Relaxed point defects in Ca2Ge7O16 (P-4b2)

Each is one defect in a periodic cell, named by the atoms that it adds and removes. Nearby atoms may have rearranged, and its site needn't be the most stable one. Unless it was free, the lattice is the bulk crystal's, which may come from another functional.

Fe in place of one Ca atom (Ca7FeGe28O64, charge +2, atomic moments summing to 3.9 μB), loosely relaxed in r2SCAN:
100
Lattice="0 0 9.3027 11.3725 0 0 0 11.3725 0" pbc="T T T"
Ge 4.126 9.737 0.014
Ge 1.563 3.991 0.265
O 8.138 0.25 0.997
O 7.607 2.989 1.042
O 8.921 5.965 0.972
O 3.62 8.265 1.038
O 9.422 8.62 1.039
O 3.174 11.026 0.988
O 5.653 1.266 1.123
O 0.153 7.07 1.082
O 1.958 2.501 1.222
O 0.003 4.352 1.22
O 2.344 5.323 1.248
O 5.615 9.934 1.184
O 0.85 9.575 1.39
O 10.556 1.611 1.52
O 6.45 7.271 1.498
O 4.878 4.076 1.594
Ge 4.907 7.823 2.23
Ge 10.619 9.205 2.207
Ge 9.192 0.737 2.324
Ge 6.445 3.54 2.268
Ge 0.196 5.721 2.332
Ge 7.826 6.437 2.3
Ge 2.142 10.531 2.318
Ge 5.672 11.324 2.305
Ge 0.681 2.003 2.38
Ge 3.586 4.942 2.475
O 9.868 10.601 3.002
O 1.416 0.561 3.118
O 7.319 4.902 3.051
O 4.14 6.476 3.142
O 10.143 5.735 3.402
O 7.033 11.345 3.442
O 4.312 11.351 3.444
O 8.388 7.622 3.498
O 11.125 8.163 3.535
O 2.68 9.373 3.528
O 8.713 1.922 3.556
O 5.986 2.449 3.583
O 1.39 5.708 3.641
O 5.361 8.867 3.592
O 0.329 3.154 3.668
O 3.064 3.827 3.762
Ge 7.213 1.487 4.622
Ca 9.505 3.847 4.621
Ge 9.877 7.203 4.588
Ca 7.514 9.437 4.63
Ge 4.15 9.846 4.621
Ca 3.841 1.882 4.668
Ge 1.494 4.156 4.734
Ca 1.849 7.663 4.692
O 8.926 5.98 5.622
O 9.437 8.733 5.628
O 8.175 0.281 5.668
O 7.622 3 5.682
O 3.174 11.072 5.652
O 5.698 1.31 5.821
O 1.97 2.688 5.805
O 3.704 8.37 5.764
O 5.644 9.994 5.802
O 0.008 4.454 5.85
O 11.353 7.195 5.872
O 2.269 5.425 6.07
O 6.52 7.371 6.087
O 4.832 3.987 6.21
O 0.825 9.834 6.172
O 10.603 1.683 6.262
Ge 10.642 9.267 6.808
Ge 6.428 3.497 6.892
Ge 7.8 6.421 6.897
Ge 4.979 7.828 6.867
Ge 9.236 0.764 6.992
Ge 0.773 2.154 6.994
Ge 0.332 5.834 6.953
Ge 5.622 11.327 6.957
Ge 3.639 4.934 7.137
Ge 2.179 10.643 7.051
O 7.293 4.892 7.655
O 4.425 6.372 7.736
O 9.799 10.601 7.68
O 1.605 0.791 7.817
O 4.175 11.207 8.036
O 8.405 7.572 8.12
O 6.915 11.34 8.148
O 8.658 1.927 8.205
O 5.939 2.467 8.246
O 10.381 5.735 8.163
O 1.6 6.595 8.182
O 5.359 8.863 8.247
O 0.416 3.349 8.279
O 11.048 8.364 8.324
O 2.479 9.321 8.314
O 3.01 3.856 8.405
Ca 9.495 3.837 9.244
Ge 9.84 7.165 9.219
Fe 1.376 8.006 9.243
Ge 7.165 1.489 9.279
Ca 3.785 1.792 9.262
Ca 7.527 9.439 9.267

Fe in place of one Ca atom (Ca7FeGe28O64, charge +4, atomic moments summing to 2.2 μB), loosely relaxed in r2SCAN:
100
Lattice="0 0 9.3027 11.3725 0 0 0 11.3725 0" pbc="T T T"
Ge 1.567 4.247 0.009
Ca 7.522 9.415 0.032
O 7.567 2.981 1.04
O 2.51 5.492 1.038
O 3.581 8.196 0.994
O 8.129 0.263 1.08
O 5.637 1.235 1.109
O 1.919 2.728 1.06
O 0.036 4.45 1.132
O 9.042 6.03 1.109
O 0.224 7.112 1.096
O 9.48 8.706 1.064
O 3.201 11.026 1.055
O 5.555 9.874 1.209
O 10.583 1.639 1.541
O 4.896 4.089 1.542
O 6.477 7.286 1.497
O 0.727 9.915 1.545
Ge 4.912 7.814 2.208
Ge 0.75 2.164 2.279
Ge 6.419 3.552 2.28
Ge 0.083 5.78 2.306
Ge 7.815 6.441 2.347
Ge 10.622 9.296 2.289
Ge 5.617 11.298 2.286
Ge 9.259 0.757 2.369
Ge 3.577 4.971 2.381
Ge 2.098 10.662 2.396
O 1.638 0.854 3.115
O 7.33 4.885 3.062
O 4.16 6.471 3.119
O 9.75 10.604 3.139
O 1.402 5.715 3.474
O 10.123 5.703 3.481
O 11.097 8.13 3.536
O 4.324 11.349 3.493
O 6.956 11.333 3.462
O 8.664 1.916 3.569
O 5.961 2.441 3.59
O 0.29 3.278 3.582
O 3.02 3.781 3.579
O 8.369 7.582 3.587
O 5.357 8.875 3.574
O 2.651 9.449 3.569
Ge 7.177 1.484 4.645
Ca 3.769 1.892 4.629
Ca 9.483 3.793 4.648
Ge 1.534 4.206 4.648
Ge 9.891 7.22 4.646
Ca 1.906 7.594 4.648
Ge 4.149 9.824 4.648
Ca 7.578 9.452 4.664
O 8.133 0.271 5.701
O 1.902 2.685 5.709
O 7.602 2.974 5.719
O 8.969 5.974 5.716
O 3.76 8.335 5.732
O 9.467 8.707 5.715
O 3.196 11.04 5.721
O 5.65 1.268 5.834
O 0.019 4.439 5.814
O 2.444 5.412 5.759
O 0.029 7.094 5.824
O 5.667 10.004 5.802
O 10.577 1.643 6.229
O 4.918 4.056 6.152
O 6.541 7.318 6.178
O 0.793 9.841 6.174
Ge 0.758 2.129 6.947
Ge 6.446 3.57 6.92
Ge 4.979 7.783 6.899
Ge 10.663 9.258 6.911
Ge 9.245 0.728 7.009
Ge 3.613 4.933 7.001
Ge 0.094 5.772 6.989
Ge 7.852 6.434 7.017
Ge 5.615 11.296 7.006
Ge 2.132 10.595 7.089
O 7.328 4.891 7.75
O 4.236 6.407 7.747
O 9.788 10.581 7.749
O 1.605 0.791 7.795
O 4.187 11.238 8.081
O 8.67 1.878 8.246
O 5.952 2.438 8.209
O 0.346 3.352 8.188
O 3.02 3.794 8.23
O 10.135 5.722 8.161
O 1.424 5.911 8.204
O 8.415 7.604 8.235
O 5.341 8.88 8.243
O 6.92 11.317 8.186
O 11.183 8.195 8.259
O 2.512 9.267 8.305
Ge 7.16 1.467 9.296
Ca 3.734 1.838 9.263
Ca 9.49 3.799 9.296
Ge 9.932 7.252 9.285
Fe 1.822 7.515 9.299
Ge 4.064 9.745 9.299

Fe in place of one Ca atom (Ca7FeGe28O64, charge -2, atomic moments summing to 3.8 μB), loosely relaxed in r2SCAN:
100
Lattice="0 0 9.3027 11.3725 0 0 0 11.3725 0" pbc="T T T"
Ge 1.549 4.223 0.017
Ca 7.533 9.468 0.007
Ge 4.106 9.764 0.006
O 8.155 0.274 1.036
O 8.931 5.993 1.034
O 3.645 8.263 1.039
O 3.194 11.054 1.032
O 5.665 1.301 1.149
O 1.953 2.69 1.079
O 7.626 3.001 1.07
O 2.495 5.424 1.069
O 0.09 7.092 1.121
O 9.428 8.71 1.075
O 0.023 4.39 1.17
O 5.623 9.958 1.184
O 10.592 1.602 1.533
O 4.916 4.106 1.55
O 6.453 7.259 1.512
O 0.723 9.918 1.536
Ge 4.902 7.801 2.246
Ge 0.752 2.151 2.281
Ge 6.44 3.552 2.285
Ge 0.068 5.755 2.304
Ge 10.62 9.269 2.276
Ge 5.662 11.334 2.311
Ge 9.231 0.751 2.365
Ge 3.557 4.942 2.396
Ge 7.825 6.44 2.352
Ge 2.127 10.642 2.385
O 1.626 0.819 3.13
O 7.32 4.895 3.109
O 9.754 10.599 3.136
O 4.143 6.443 3.158
O 1.385 5.689 3.491
O 10.084 5.722 3.454
O 4.317 11.346 3.466
O 7.005 11.364 3.471
O 8.69 1.952 3.566
O 5.968 2.468 3.605
O 0.291 3.215 3.62
O 3.023 3.732 3.594
O 8.368 7.64 3.552
O 11.106 8.174 3.583
O 5.372 8.866 3.597
O 2.656 9.408 3.556
Ge 7.197 1.5 4.647
Ca 3.799 1.859 4.645
Ca 9.505 3.836 4.631
Ge 9.871 7.21 4.633
Ca 7.557 9.48 4.645
Ge 4.154 9.831 4.643
Ge 1.522 4.174 4.664
Ca 1.88 7.571 4.659
O 8.168 0.277 5.688
O 1.957 2.675 5.744
O 7.642 2.997 5.722
O 2.475 5.405 5.73
O 8.907 5.97 5.665
O 3.728 8.341 5.747
O 9.432 8.71 5.707
O 3.193 11.058 5.688
O 5.684 1.314 5.826
O 0.023 4.388 5.826
O 0.002 7.069 5.828
O 5.67 9.999 5.815
O 4.908 4.04 6.148
O 6.518 7.306 6.148
O 10.603 1.611 6.198
O 0.784 9.833 6.169
Ge 6.439 3.534 6.92
Ge 4.973 7.799 6.903
Ge 10.643 9.245 6.907
Ge 9.247 0.749 7.015
Ge 0.763 2.142 6.952
Ge 3.597 4.922 7.013
Ge 0.069 5.73 6.992
Ge 7.847 6.432 7.007
Ge 5.644 11.335 6.976
Ge 2.155 10.602 7.065
O 7.289 4.898 7.746
O 4.27 6.385 7.742
O 1.61 0.787 7.794
O 9.79 10.595 7.76
O 10.062 5.714 8.114
O 4.25 11.279 8.087
O 6.973 11.357 8.147
O 8.684 1.942 8.219
O 0.319 3.275 8.249
O 3.026 3.753 8.228
O 1.391 5.81 8.195
O 8.378 7.643 8.207
O 5.953 2.47 8.255
O 11.123 8.197 8.258
O 5.38 8.866 8.258
O 2.58 9.32 8.277
Fe 1.749 7.608 9.233
Ge 7.185 1.504 9.297
Ca 3.766 1.829 9.271
Ca 9.506 3.826 9.297
Ge 9.887 7.228 9.286

Fe in place of one Ca atom (Ca7FeGe28O64, charge -1, atomic moments summing to 3.2 μB), loosely relaxed in r2SCAN:
100
Lattice="0 0 9.3027 11.3725 0 0 0 11.3725 0" pbc="T T T"
Ca 3.81 1.872 0.002
Ca 9.539 3.786 0.021
Ge 1.571 4.245 0.018
Ca 7.5 9.433 0.031
Ge 4.088 9.797 0.005
O 8.177 0.257 1.036
O 8.907 5.975 1.035
O 3.627 8.289 1.033
O 3.184 11.076 1.041
O 1.969 2.705 1.077
O 7.641 2.983 1.068
O 2.51 5.436 1.077
O 0.064 7.086 1.14
O 9.407 8.684 1.074
O 5.695 1.289 1.162
O 0.048 4.392 1.181
O 5.598 9.962 1.2
O 10.582 1.665 1.516
O 4.905 4.047 1.543
O 6.457 7.311 1.504
O 0.749 9.825 1.501
Ge 4.895 7.838 2.228
Ge 10.625 9.23 2.25
Ge 9.263 0.75 2.346
Ge 0.754 2.181 2.266
Ge 6.446 3.522 2.272
Ge 0.069 5.75 2.324
Ge 7.797 6.439 2.338
Ge 5.662 11.333 2.334
Ge 3.584 4.943 2.384
Ge 2.093 10.64 2.363
O 1.553 0.799 3.094
O 7.269 4.904 3.078
O 4.192 6.442 3.118
O 9.833 10.612 3.089
O 4.324 0.005 3.493
O 1.384 5.714 3.509
O 10.078 5.701 3.465
O 7.015 11.334 3.482
O 8.715 1.924 3.566
O 5.999 2.452 3.609
O 0.316 3.228 3.624
O 3.042 3.758 3.601
O 8.346 7.618 3.553
O 11.078 8.165 3.591
O 5.342 8.884 3.599
O 2.635 9.44 3.561
Ge 7.226 1.474 4.643
Ge 9.847 7.189 4.631
Ge 4.129 9.859 4.643
Ca 3.842 1.902 4.679
Ca 9.538 3.801 4.656
Ge 1.543 4.196 4.666
Ca 1.844 7.609 4.681
Ca 7.514 9.439 4.674
O 8.19 0.257 5.688
O 1.969 2.688 5.742
O 7.661 2.979 5.717
O 2.489 5.42 5.739
O 8.889 5.956 5.666
O 3.71 8.36 5.742
O 9.41 8.692 5.704
O 3.176 11.077 5.702
O 5.717 1.31 5.839
O 0.047 4.398 5.836
O 11.345 7.073 5.848
O 5.639 10.005 5.829
O 4.903 3.993 6.147
O 6.522 7.356 6.147
O 10.597 1.655 6.198
O 0.787 9.778 6.157
Ge 0.768 2.166 6.943
Ge 6.448 3.502 6.906
Ge 4.964 7.832 6.89
Ge 10.635 9.206 6.89
Ge 9.27 0.74 7.004
Ge 3.623 4.926 7.003
Ge 0.069 5.731 7.01
Ge 7.821 6.428 6.992
Ge 2.118 10.608 7.049
Ge 5.646 11.338 6.995
O 7.248 4.9 7.715
O 4.311 6.386 7.709
O 9.84 10.594 7.729
O 1.559 0.776 7.773
O 10.064 5.689 8.131
O 4.258 11.312 8.11
O 8.703 1.915 8.22
O 3.044 3.78 8.233
O 1.388 5.837 8.212
O 8.363 7.618 8.205
O 6.982 11.332 8.155
O 5.982 2.455 8.259
O 0.345 3.289 8.251
O 11.094 8.186 8.269
O 5.351 8.884 8.261
O 2.558 9.357 8.278
Fe 1.699 7.665 9.239
Ge 7.208 1.479 9.297
Ge 9.863 7.199 9.288

Fe in place of one Ca atom (Ca7FeGe28O64, charge +1, atomic moments summing to 4.8 μB), loosely relaxed in r2SCAN:
100
Lattice="0 0 9.3027 11.3725 0 0 0 11.3725 0" pbc="T T T"
Ca 9.542 3.77 0.018
Ge 1.6 4.266 0.043
Ca 7.468 9.397 0.056
O 8.174 0.231 1.041
O 8.925 5.987 1.046
O 3.526 8.252 1
O 3.147 11.059 1.01
O 5.681 1.218 1.134
O 1.974 2.722 1.082
O 7.633 2.955 1.066
O 2.519 5.469 1.094
O 0.121 7.081 1.137
O 9.43 8.667 1.059
O 0.064 4.425 1.167
O 5.519 9.884 1.242
O 10.566 1.713 1.5
O 4.91 4.033 1.546
O 6.455 7.339 1.496
O 0.793 9.705 1.475
Ge 4.881 7.882 2.198
Ge 10.624 9.23 2.249
Ge 9.267 0.764 2.323
Ge 0.747 2.189 2.255
Ge 6.455 3.517 2.272
Ge 7.786 6.451 2.33
Ge 2.083 10.623 2.348
Ge 5.65 11.304 2.345
Ge 3.615 4.957 2.387
Ge 0.086 5.738 2.352
O 1.491 0.764 3.051
O 7.27 4.91 3.056
O 4.21 6.469 3.086
O 9.896 10.642 3.053
O 4.297 0.001 3.482
O 1.4 5.73 3.525
O 10.091 5.703 3.474
O 8.345 7.617 3.549
O 2.626 9.433 3.547
O 7.002 11.303 3.491
O 8.721 1.902 3.57
O 6.014 2.431 3.597
O 0.338 3.248 3.611
O 3.069 3.793 3.617
O 11.072 8.151 3.579
O 5.314 8.876 3.611
Ge 7.232 1.451 4.643
Ge 9.842 7.193 4.632
Ge 4.106 9.862 4.642
Ca 3.864 1.917 4.677
Ca 9.543 3.788 4.665
Ge 1.562 4.205 4.668
Ca 1.833 7.627 4.689
Ca 7.49 9.416 4.707
O 8.196 0.244 5.697
O 1.975 2.695 5.737
O 7.661 2.962 5.713
O 8.901 5.962 5.672
O 9.422 8.697 5.705
O 3.154 11.084 5.688
O 5.719 1.282 5.832
O 0.058 4.427 5.826
O 2.465 5.429 5.785
O 3.682 8.371 5.752
O 11.342 7.115 5.89
O 5.606 9.976 5.852
O 10.599 1.691 6.23
O 4.913 3.975 6.151
O 6.54 7.394 6.156
O 0.801 9.778 6.151
Ge 0.781 2.192 6.946
Ge 6.461 3.485 6.907
Ge 4.965 7.859 6.868
Ge 10.66 9.197 6.877
Ge 9.285 0.729 7.002
Ge 3.658 4.936 6.996
Ge 0.116 5.741 7.008
Ge 7.815 6.429 6.981
Ge 2.113 10.628 7.044
Ge 5.628 11.326 6.999
O 7.257 4.899 7.699
O 4.346 6.397 7.684
O 9.875 10.584 7.715
O 1.549 0.788 7.775
O 4.199 11.272 8.083
O 8.698 1.88 8.228
O 0.388 3.368 8.227
O 10.132 5.703 8.156
O 8.393 7.612 8.192
O 6.939 11.294 8.179
O 5.985 2.436 8.255
O 3.056 3.83 8.252
O 1.421 5.972 8.252
O 11.156 8.22 8.319
O 5.308 8.867 8.284
O 2.48 9.318 8.281
Ge 7.2 1.447 9.298
Ca 3.812 1.875 9.297
Ge 9.859 7.187 9.282
Fe 1.609 7.72 9.288
Ge 4.047 9.785 9.297

Fe in place of one Ca atom (Ca7FeGe28O64, charge +3, atomic moments summing to 3 μB), loosely relaxed in r2SCAN:
100
Lattice="0 0 9.3027 11.3725 0 0 0 11.3725 0" pbc="T T T"
Ge 4.124 9.745 0
Ge 1.543 3.97 0.268
O 8.122 0.264 1.033
O 7.605 2.991 1.035
O 8.936 5.964 0.976
O 3.636 8.268 1.023
O 9.437 8.629 1.035
O 3.208 11.029 1.023
O 5.649 1.284 1.128
O 0.171 7.064 1.073
O 1.96 2.494 1.232
O 11.366 4.339 1.229
O 2.346 5.31 1.229
O 5.634 9.96 1.166
O 0.835 9.62 1.406
O 10.571 1.584 1.537
O 6.448 7.259 1.484
O 4.871 4.067 1.595
Ge 4.899 7.785 2.21
Ge 10.62 9.219 2.215
Ge 6.443 3.548 2.261
Ge 0.18 5.727 2.315
Ge 7.827 6.432 2.296
Ge 2.133 10.538 2.326
Ge 5.648 11.333 2.296
Ge 9.214 0.741 2.354
Ge 0.692 1.998 2.398
Ge 3.57 4.927 2.469
O 9.834 10.588 3.031
O 7.319 4.9 3.052
O 4.125 6.467 3.14
O 1.45 0.576 3.152
O 10.131 5.739 3.394
O 7.024 11.35 3.422
O 8.378 7.617 3.496
O 11.12 8.16 3.533
O 5.363 8.884 3.543
O 2.691 9.382 3.532
O 4.33 11.357 3.471
O 8.7 1.92 3.572
O 5.989 2.447 3.582
O 1.372 5.702 3.63
O 0.313 3.151 3.674
O 3.054 3.828 3.771
Ge 7.206 1.497 4.646
Ca 9.496 3.854 4.62
Ge 9.868 7.211 4.583
Ca 7.523 9.436 4.616
Ge 4.153 9.841 4.63
Ca 3.817 1.881 4.684
Ge 1.478 4.148 4.733
Ca 1.856 7.66 4.685
O 8.935 5.979 5.624
O 9.421 8.728 5.627
O 8.162 0.275 5.672
O 7.609 3.011 5.696
O 3.743 8.339 5.73
O 3.188 11.061 5.67
O 5.692 1.305 5.822
O 1.958 2.69 5.812
O 5.656 10.002 5.783
O 0.001 4.454 5.858
O 11.342 7.207 5.866
O 2.259 5.434 6.063
O 6.528 7.366 6.095
O 4.822 4.006 6.214
O 0.822 9.827 6.158
O 10.595 1.661 6.257
Ge 10.645 9.243 6.793
Ge 6.416 3.537 6.901
Ge 0.334 5.843 6.942
Ge 7.817 6.431 6.9
Ge 4.986 7.808 6.876
Ge 9.243 0.733 6.993
Ge 0.759 2.147 6.996
Ge 2.158 10.644 7.045
Ge 5.628 11.317 6.961
Ge 3.619 4.944 7.142
O 7.308 4.905 7.666
O 9.788 10.565 7.678
O 1.608 0.79 7.814
O 4.419 6.37 7.758
O 1.629 6.639 8.12
O 8.429 7.573 8.124
O 4.201 11.225 8.052
O 8.683 1.887 8.234
O 5.938 2.483 8.242
O 10.407 5.739 8.17
O 5.365 8.879 8.23
O 6.926 11.348 8.155
O 0.389 3.307 8.3
O 11.068 8.358 8.319
O 2.493 9.348 8.309
O 2.979 3.851 8.389
Ca 9.502 3.839 9.225
Ge 9.863 7.17 9.229
Fe 1.387 8.007 9.209
Ge 7.154 1.505 9.269
Ca 3.772 1.799 9.252
Ca 7.54 9.424 9.256

Fe in place of one Ca atom (Ca15FeGe56O128, atomic moments summing to 3.9 μB), relaxed in r2SCAN:
200
Lattice="0 11.3725 -9.3027 11.3725 0 -9.3027 -11.3725 0 -9.3027" pbc="T T T"
Ge 2.134 10.637 -25.541
O -1.58 10.604 -24.823
O -0.312 8.172 -24.305
Ca 1.857 7.591 -23.249
O 3.736 8.349 -22.181
O -1.973 8.705 -22.197
O 3.185 11.054 -22.206
O 0.037 4.405 -22.067
O -0.031 7.08 -22.071
O -5.712 10.031 -22.094
O 5.663 10.023 -22.085
O 0.774 9.783 -21.744
Ge -0.75 9.222 -21.014
Ge 0.06 5.748 -20.906
Ge -3.557 6.44 -20.886
Ge 2.12 10.59 -20.867
Ge 5.644 11.357 -20.923
O 4.252 6.415 -20.185
O -1.589 10.581 -20.176
O -1.305 5.717 -19.775
O 4.272 11.304 -19.793
O 0.326 3.299 -19.657
O 1.38 5.846 -19.706
O -3.004 7.639 -19.693
O -0.271 8.202 -19.642
O -5.983 8.904 -19.649
O 5.356 8.886 -19.649
O 2.562 9.345 -19.635
Fe 1.7 7.659 -18.663
Ca -1.861 3.821 -18.601
Ge 1.55 4.247 -18.591
Ge -1.501 7.221 -18.619
Ca -3.81 9.5 -18.61
Ca 7.519 9.479 -18.599
Ge 4.096 9.797 -18.604
Ge -7.208 9.869 -18.608
O -2.446 5.999 -17.568
O 3.624 8.294 -17.572
O -8.169 11.096 -17.568
O 3.181 11.067 -17.57
O 1.948 2.707 -17.54
O -3.75 3.017 -17.541
O 2.493 5.439 -17.539
O 0.08 7.087 -17.483
O -7.629 8.364 -17.537
O -1.944 8.701 -17.53
O 9.415 8.714 -17.541
O 0.026 4.399 -17.439
O -5.699 10.039 -17.433
O 5.608 9.984 -17.427
O -0.782 1.62 -17.079
O 4.89 4.095 -17.053
O -4.892 7.284 -17.069
O 6.422 7.287 -17.076
O -10.592 9.788 -17.067
O 0.751 9.834 -17.081
Ge 4.874 7.833 -16.364
Ge -2.134 0.753 -16.257
Ge 0.752 2.162 -16.345
Ge -4.937 3.558 -16.335
Ge 0.056 5.75 -16.298
Ge 7.779 6.44 -16.251
Ge -6.424 7.835 -16.342
Ge 10.621 9.236 -16.344
Ge -0.751 9.256 -16.335
Ge 5.656 11.349 -16.29
Ge 3.545 4.95 -16.212
Ge -7.821 4.953 -16.236
Ge -3.529 6.449 -16.241
Ge 2.109 10.641 -16.232
O 1.584 0.797 -15.518
O -4.075 4.913 -15.519
O 7.253 4.91 -15.51
O -7.261 6.477 -15.51
O 4.108 6.47 -15.477
O -1.601 10.602 -15.5
O -1.306 5.731 -15.157
O -2.67 1.942 -15.051
O 1.366 5.685 -15.114
O -7.037 11.364 -15.122
O -5.39 2.488 -15.005
O 5.969 2.48 -14.99
O 0.294 3.213 -15
O 3.017 3.742 -15.017
O -3.007 7.645 -15.038
O 8.331 7.627 -15.047
O -0.278 8.18 -15.013
O -5.981 8.895 -14.999
O 5.344 8.894 -15.017
O -8.711 9.432 -15.042
O 2.641 9.446 -15.03
Ge -4.166 1.51 -13.976
Ca -7.557 1.899 -13.954
Ca -1.873 3.827 -13.994
Ge -1.502 7.218 -13.967
Ge 9.831 7.205 -13.967
Ca 1.884 7.569 -13.957
Ca 7.536 9.489 -13.973
Ge -7.214 9.849 -13.959
Ge 4.144 9.866 -13.958
Ge 7.194 1.522 -13.946
Ca 3.798 1.874 -13.949
Ca 9.507 3.815 -13.921
Ge -9.848 4.2 -13.95
Ge 1.516 4.168 -13.948
Ca -3.814 9.495 -13.945
O -3.208 0.284 -12.933
O -9.423 2.698 -12.876
O 1.936 2.664 -12.869
O -3.727 3.008 -12.9
O 7.618 3.021 -12.871
O -8.89 5.425 -12.894
O 2.475 5.394 -12.904
O -2.464 5.984 -12.936
O 8.877 5.982 -12.918
O 3.725 8.37 -12.871
O -1.933 8.715 -12.889
O 3.196 11.102 -12.913
O -5.668 1.342 -12.794
O 5.681 1.332 -12.772
O 0.002 4.347 -12.786
O -0.002 7.041 -12.784
O -0.789 1.585 -12.415
O -6.469 4.047 -12.448
O 4.898 4.106 -12.4
O -4.858 7.327 -12.442
O 6.458 7.283 -12.407
O 0.778 9.813 -12.401
Ge 0.737 2.125 -11.674
Ge -10.615 2.187 -11.663
Ge -4.93 3.535 -11.705
Ge 6.423 3.553 -11.669
Ge -6.405 7.827 -11.706
Ge 4.93 7.838 -11.68
Ge -0.746 9.246 -11.678
Ge -5.689 0.002 -11.638
Ge -2.147 0.739 -11.592
Ge 9.238 0.762 -11.58
Ge -7.778 4.947 -11.606
Ge 3.541 4.946 -11.568
Ge -0.003 5.692 -11.635
Ge -3.534 6.44 -11.604
Ge 2.134 10.655 -11.572
O -4.099 4.908 -10.89
O -1.584 10.608 -10.853
O -9.784 0.818 -10.84
O 1.567 0.754 -10.848
O 7.272 4.912 -10.846
O 4.092 6.479 -10.847
O -7.031 0.005 -10.48
O -4.346 0.012 -10.483
O 6.987 0.002 -10.468
O -1.35 5.704 -10.482
O 1.334 5.677 -10.473
O -2.671 1.941 -10.387
O 8.689 1.95 -10.377
O -5.39 2.49 -10.354
O 3.016 3.744 -10.369
O -8.357 3.793 -10.387
O -3.023 7.637 -10.392
O 2.661 9.449 -10.376
O 5.959 2.48 -10.341
O 0.291 3.197 -10.339
O -0.298 8.176 -10.343
Ge -4.171 1.522 -9.309
Ge 7.189 1.514 -9.307
Ca -7.565 1.905 -9.313
Ca 3.784 1.851 -9.312
Ca -1.883 3.814 -9.307
Ge 1.513 4.171 -9.3
Ge -1.53 7.211 -9.308
Ca 1.87 7.573 -9.304
O -3.209 0.298 -8.264
O 8.163 0.287 -8.278
O 2.476 5.402 -8.262
O -2.506 5.99 -8.27
O 1.94 2.677 -8.217
O -3.749 3.019 -8.23
O -5.682 1.349 -8.134
O 5.679 1.316 -8.145
O 0.005 4.35 -8.125
O -0.024 7.035 -8.132
O 4.907 4.108 -7.759
O -0.797 1.611 -7.744
Ge -5.693 0.01 -6.974
Ge 0.733 2.161 -7.017
Ge -4.952 3.543 -7.028
Ge -0.004 5.696 -6.972
Ge -2.153 0.761 -6.922
O 1.57 0.798 -6.193
O -4.349 0.016 -5.82
O 4.323 0.003 -5.825
O 7.012 0.001 -5.846
O -1.346 5.695 -5.818
O 1.342 5.702 -5.82
O -2.678 1.958 -5.717
O 0.292 3.227 -5.675
O 3.021 3.768 -5.721
O -3.2 0.302 -3.609
O -0.782 1.643 -3.078

Fe in place of one Ca atom (Ca7FeGe28O64, charge +2, atomic moments summing to 4 μB), loosely relaxed in HSE06:
100
Lattice="0 0 9.3027 11.3725 0 0 0 11.3725 0" pbc="T T T"
Ca 9.51 3.791 0.009
Ca 7.513 9.442 0.024
Ge 1.566 4.118 0.086
Fe 1.472 8.259 0.217
O 8.148 0.249 1.043
O 8.939 6.047 1.043
O 3.519 8.332 1.028
O 9.496 8.718 1.046
O 3.17 11.069 1.001
O 5.67 1.237 1.136
O 1.946 2.608 1.099
O 7.621 2.961 1.077
O 2.475 5.339 1.083
O 0.183 7.069 1.089
O 0.036 4.414 1.155
O 5.561 9.915 1.215
O 10.559 1.68 1.5
O 6.418 7.302 1.525
O 0.875 9.678 1.511
O 4.918 4.067 1.58
Ge 4.853 7.855 2.212
Ge 9.238 0.78 2.312
Ge 0.725 2.105 2.28
Ge 6.453 3.53 2.283
Ge 0.124 5.732 2.32
Ge 7.789 6.462 2.33
Ge 10.634 9.277 2.276
Ge 5.637 11.316 2.33
Ge 3.575 4.927 2.39
Ge 2.24 10.642 2.423
O 7.323 4.905 3.044
O 9.912 10.681 3.042
O 1.464 0.697 3.087
O 4.093 6.48 3.064
O 10.13 5.74 3.445
O 4.237 11.327 3.432
O 1.409 5.675 3.521
O 8.36 7.626 3.543
O 6.956 11.315 3.497
O 8.697 1.898 3.562
O 6.005 2.441 3.595
O 0.328 3.206 3.59
O 3.067 3.769 3.642
O 11.1 8.178 3.554
O 5.308 8.862 3.597
O 2.635 9.394 3.596
Ge 7.214 1.462 4.639
Ca 9.497 3.815 4.575
Ge 9.872 7.224 4.601
Ca 3.861 1.891 4.676
Ge 1.541 4.142 4.658
Ca 1.91 7.546 4.676
Ca 7.503 9.433 4.694
Ge 4.135 9.813 4.674
O 8.176 0.261 5.693
O 1.946 2.656 5.728
O 7.66 2.965 5.702
O 8.978 5.995 5.702
O 9.452 8.717 5.688
O 3.188 11.054 5.694
O 5.708 1.287 5.823
O 0.015 4.36 5.795
O 2.43 5.368 5.844
O 11.37 7.105 5.818
O 3.719 8.329 5.776
O 5.631 9.986 5.833
O 10.591 1.632 6.242
O 4.944 3.991 6.174
O 6.529 7.35 6.193
O 0.775 9.836 6.169
Ge 0.751 2.167 6.942
Ge 6.493 3.496 6.915
Ge 0.009 5.722 6.887
Ge 4.958 7.789 6.916
Ge 10.636 9.268 6.879
Ge 9.237 0.747 7.012
Ge 3.665 4.881 7.019
Ge 7.845 6.439 6.981
Ge 2.108 10.661 7.019
Ge 5.65 11.33 6.977
O 7.335 4.893 7.687
O 4.304 6.35 7.72
O 9.801 10.594 7.731
O 1.582 0.805 7.766
O 1.354 5.911 8.127
O 4.251 11.276 8.085
O 8.676 1.905 8.23
O 0.356 3.305 8.243
O 3.005 3.779 8.241
O 10.201 5.731 8.192
O 8.442 7.628 8.175
O 6.955 11.322 8.157
O 5.99 2.461 8.252
O 11.167 8.279 8.31
O 5.312 8.843 8.283
O 2.482 9.406 8.296
Ge 7.184 1.471 9.299
Ca 3.816 1.854 9.274
Ge 9.883 7.226 9.286
Ge 4.11 9.815 9.289
